Relaxed structures: Cmcm ScSi(001) on Fm-3m Ir2P(100)

4 cells of ScSi(001) on 5 of Ir2P(100), with [100] along [011]; the film is strained by −1.1% and −1.9% in the plane and +1.1% along its normal. The learned potential PET-MAD placed the film on the substrate, for up to three pairs of terminations. DFT then relaxed up to 6 Å on each side of the interface, with the rest of the substrate held and the rest of the film rigid, and the same atoms of each slab alone.

The interface (50 Ir, 25 P, 28 Sc and 28 Si atoms), relaxed in r2SCAN+rVV10:
131
Lattice="3.911 0 0 0 19.5549 0 0 0 40.32" pbc="T T F"
P 1.956 1.954 7.431
P 1.956 5.864 7.431
P 1.956 9.775 7.431
P 1.956 13.686 7.431
P 1.956 17.597 7.431
Ir 1.958 -0.002 8.677
Ir 0.002 1.954 8.678
Ir 1.958 3.909 8.677
Ir 0.002 5.864 8.678
Ir 1.958 7.82 8.677
Ir 0.002 9.775 8.678
Ir 1.958 11.731 8.677
Ir 0.002 13.686 8.678
Ir 1.958 15.642 8.677
Ir 0.002 17.597 8.678
P 0.002 0 10.06
P 0.002 3.911 10.06
P 0.002 7.822 10.06
P 0.002 11.733 10.06
P 0.002 15.644 10.06
Ir 1.958 -0.001 11.443
Ir 0.002 1.955 11.443
Ir 1.958 3.91 11.443
Ir 0.002 5.866 11.443
Ir 1.958 7.821 11.443
Ir 0.002 9.777 11.443
Ir 1.958 11.732 11.443
Ir 0.002 13.688 11.443
Ir 1.958 15.643 11.443
Ir 0.002 17.599 11.443
P 1.956 1.956 12.814
P 1.956 5.867 12.814
P 1.956 9.777 12.814
P 1.956 13.688 12.814
P 1.956 17.599 12.814
Ir 1.956 0 14.196
Ir 0 1.956 14.196
Ir 1.956 3.911 14.196
Ir 0 5.867 14.196
Ir 1.956 7.822 14.196
Ir 0 9.777 14.196
Ir 1.956 11.733 14.196
Ir 0 13.688 14.196
Ir 1.956 15.644 14.196
Ir 0 17.599 14.196
P 3.91 3.89 15.6
P 3.908 7.812 15.572
P 3.91 11.739 15.585
P 0.011 15.651 15.557
P 0.004 19.548 15.582
Ir 1.95 7.81 16.922
Ir 3.904 9.788 16.934
Ir 1.975 15.648 16.868
Ir 1.962 0.025 16.961
Ir 0 1.925 16.979
Ir 1.952 3.854 17.008
Ir 3.905 5.838 16.954
Ir 1.952 11.748 17.019
Ir 0.003 13.697 16.952
Ir 0.023 17.599 17.088
P 1.943 5.788 18.319
P 1.94 9.79 18.292
P 1.946 13.717 18.324
P 1.989 17.735 18.33
P 1.942 1.907 18.432
Ir 1.874 15.759 19.473
Ir 3.891 5.81 19.739
Ir 1.933 7.8 19.667
Ir 3.885 9.855 19.7
Ir 3.891 1.924 19.776
Ir 3.872 13.844 19.764
Ir 1.925 19.476 19.827
Ir 1.935 3.865 19.872
Ir 1.92 11.867 19.892
Ir 3.862 17.438 20.278
Si 3.888 7.8 21.012
Si 3.89 3.828 21.17
Si 3.878 11.915 21.225
Sc 1.93 9.717 21.561
Si 1.914 17.496 21.567
Sc 3.879 0.148 21.673
Sc 1.961 14.458 21.678
Sc 1.934 5.912 21.864
Sc 1.931 2.561 23.059
Si 3.889 4.651 23.523
Sc 3.883 16.999 23.53
Si 1.926 19.137 23.547
Si 3.9 14.201 23.625
Sc 1.937 12.079 23.658
Sc 3.89 7.48 23.845
Si 1.935 9.389 24.027
Si 3.889 2.961 25.285
Sc 3.886 0.24 25.379
Sc 1.934 5.087 25.441
Sc 1.938 14.899 25.444
Si 3.892 12.776 25.505
Si 1.931 17.649 25.473
Si 1.935 7.784 25.644
Sc 3.89 10.052 25.672
Sc 1.934 2.385 27.365
Si 3.89 4.556 27.365
Sc 3.89 7.273 27.365
Si 1.934 9.444 27.365
Sc 1.934 12.162 27.365
Si 3.89 14.333 27.365
Sc 3.89 17.051 27.365
Si 1.934 19.222 27.365
Sc 3.891 0.274 29.195
Si 3.891 3.003 29.188
Sc 1.936 5.163 29.195
Si 1.936 7.892 29.188
Sc 3.891 10.051 29.195
Si 3.891 12.781 29.188
Sc 1.936 14.94 29.195
Si 1.936 17.67 29.188
Si 3.892 4.552 31.047
Si 1.936 9.44 31.047
Si 3.892 14.329 31.047
Si 1.936 19.218 31.047
Sc 1.936 2.413 31.064
Sc 3.891 7.302 31.064
Sc 1.936 12.191 31.064
Sc 3.891 17.08 31.064
Sc 3.892 0.241 32.853
Sc 1.936 5.13 32.853
Sc 3.892 10.019 32.853
Sc 1.936 14.908 32.853
Si 3.892 3.162 32.959
Si 1.936 8.051 32.959
Si 3.892 12.939 32.959
Si 1.936 17.828 32.959

The strained slab of Cmcm ScSi(001) alone (28 Sc and 28 Si atoms), relaxed in r2SCAN+rVV10:
56
Lattice="3.911 0 0 0 19.5549 0 0 0 25.6" pbc="T T F"
Si 3.888 3.125 7.142
Si 1.933 8.013 7.142
Si 3.888 12.902 7.142
Si 1.933 17.791 7.142
Sc 3.888 0.199 7.264
Sc 1.933 5.088 7.264
Sc 3.888 9.977 7.264
Sc 1.933 14.865 7.264
Sc 1.933 2.373 9.051
Si 3.888 4.488 9.065
Sc 3.888 7.262 9.051
Si 1.933 9.377 9.065
Sc 1.933 12.15 9.051
Si 3.888 14.265 9.065
Sc 3.888 17.039 9.051
Si 1.933 19.154 9.065
Sc 3.888 0.206 10.935
Si 3.888 2.93 10.947
Sc 1.933 5.094 10.935
Si 1.933 7.819 10.947
Sc 3.888 9.983 10.935
Si 3.888 12.707 10.947
Sc 1.933 14.872 10.935
Si 1.933 17.596 10.947
Sc 1.933 2.345 12.802
Si 3.888 4.516 12.802
Sc 3.888 7.234 12.802
Si 1.933 9.405 12.802
Sc 1.933 12.123 12.802
Si 3.888 14.294 12.802
Sc 3.888 17.012 12.802
Si 1.933 19.183 12.802
Sc 3.89 0.235 14.632
Si 3.89 2.964 14.625
Sc 1.934 5.123 14.632
Si 1.934 7.853 14.625
Sc 3.89 10.012 14.632
Si 3.89 12.742 14.625
Sc 1.934 14.901 14.632
Si 1.934 17.631 14.625
Sc 1.934 2.374 16.501
Si 3.89 4.513 16.484
Sc 3.889 7.263 16.501
Si 1.935 9.401 16.484
Sc 1.934 12.152 16.501
Si 3.89 14.29 16.484
Sc 3.889 17.041 16.501
Si 1.935 19.179 16.484
Sc 3.89 0.202 18.29
Sc 1.935 5.091 18.29
Sc 3.89 9.98 18.29
Sc 1.935 14.868 18.29
Si 3.89 3.123 18.396
Si 1.935 8.012 18.396
Si 3.89 12.9 18.396
Si 1.935 17.789 18.396
